Relaxed point defects in GeSi9 (I-4)

Each is one defect in a periodic cell, named by the atoms that it adds and removes. Nearby atoms may have rearranged, and its site needn't be the most stable one. Unless it was free, the lattice is the bulk crystal's, which may come from another functional.

One interstitial Ge atom (Ge6Si45, charge -4), loosely relaxed in r2SCAN:
51
Lattice="-4.3197 -4.3197 -8.1939 0 8.6393 -5.4626 8.6393 0 -5.4626" pbc="T T T"
Si 3.417 1.714 -16.356
Si 5.172 2.553 -15.035
Si 0.044 4.224 -15.012
Si 1.753 0.838 -14.931
Si 2.537 -0.913 -13.565
Si 0.9 2.568 -13.582
Ge 4.283 4.308 -13.646
Si 0.709 -1.848 -12.345
Si 4.299 -0.006 -12.274
Si -0.882 1.731 -12.29
Si -2.546 5.18 -12.308
Si 2.562 3.441 -12.197
Si 6.016 5.111 -12.185
Si 5.246 -1.729 -10.958
Si 1.659 5.266 -10.952
Si 1.687 -3.484 -10.94
Ge -0.02 -0.031 -10.907
Si 3.452 1.712 -10.889
Si -1.744 3.452 -10.932
Si 5.143 6.882 -10.903
Ge 8.624 8.601 -10.914
Si 6.883 3.403 -10.846
Si 3.493 -2.622 -9.698
Si -0.043 4.38 -9.599
Si 3.392 6.045 -9.559
Si -1.78 -0.826 -9.464
Si 1.732 0.874 -9.522
Si 5.173 2.505 -9.502
Si 6.857 7.735 -9.524
Si 6.807 -0.93 -9.393
Si -0.879 -2.662 -8.291
Si 2.649 -0.953 -8.335
Si 0.81 2.671 -8.263
Ge 4.307 4.306 -8.158
Si 5.971 0.822 -8.113
Si -2.609 0.898 -8.134
Si -0.959 5.965 -8.114
Si 2.588 7.684 -8.126
Si 0.901 -1.808 -7.074
Si -0.891 1.839 -6.884
Si 4.241 -0.074 -6.819
Si 7.704 1.728 -6.794
Si 2.506 3.449 -6.815
Si 0.835 6.834 -6.841
Ge 0.86 0.406 -6.216
Si 3.151 1.577 -5.582
Si 1.686 5.16 -5.415
Si -0.041 4.309 -4.051
Ge 0.49 -0.509 -4.043
Si 2.367 1.256 -3.423
Si 0.794 2.693 -2.59

One interstitial Ge atom (Ge6Si45, charge -3, atomic moments summing to 0.4 μB), loosely relaxed in r2SCAN:
51
Lattice="-4.3197 -4.3197 -8.1939 0 8.6393 -5.4626 8.6393 0 -5.4626" pbc="T T T"
Si 3.414 1.701 -16.36
Si 5.163 2.552 -15.043
Si 0.057 4.223 -14.991
Si 1.75 0.832 -14.934
Si 2.553 -0.915 -13.575
Si 0.896 2.556 -13.576
Ge 4.279 4.306 -13.649
Si 0.739 -1.839 -12.338
Si 4.303 -0.002 -12.281
Si -0.886 1.728 -12.285
Si -2.555 5.177 -12.302
Si 2.56 3.439 -12.2
Si 6.008 5.104 -12.188
Si 5.22 -1.736 -10.966
Si 1.693 -3.493 -10.933
Ge -0.018 -0.03 -10.905
Si 3.452 1.712 -10.89
Si -1.749 3.449 -10.928
Si 6.882 3.398 -10.857
Si 1.667 5.252 -10.949
Si 5.151 6.88 -10.9
Ge 8.62 8.596 -10.913
Si 3.481 -2.617 -9.683
Si -0.046 4.379 -9.602
Si 3.398 6.053 -9.559
Si -1.782 -0.864 -9.488
Si 1.728 0.881 -9.52
Si 5.173 2.513 -9.509
Si 6.861 7.728 -9.521
Si 6.768 -0.948 -9.398
Si -0.877 -2.663 -8.264
Si 2.628 -0.944 -8.31
Si 0.81 2.678 -8.26
Si -2.62 0.884 -8.166
Ge 4.302 4.312 -8.154
Si 5.966 0.823 -8.113
Si -0.967 5.964 -8.11
Si 2.598 7.704 -8.11
Si 0.888 -1.796 -7.029
Si -0.911 1.843 -6.912
Si 4.25 -0.081 -6.818
Si 7.701 1.715 -6.795
Si 2.506 3.454 -6.812
Si 0.836 6.831 -6.84
Ge 0.873 0.463 -6.222
Si 3.203 1.601 -5.577
Si 1.687 5.159 -5.413
Ge 0.444 -0.45 -4.074
Si -0.04 4.293 -4.058
Si 2.458 1.274 -3.412
Si 0.787 2.647 -2.616
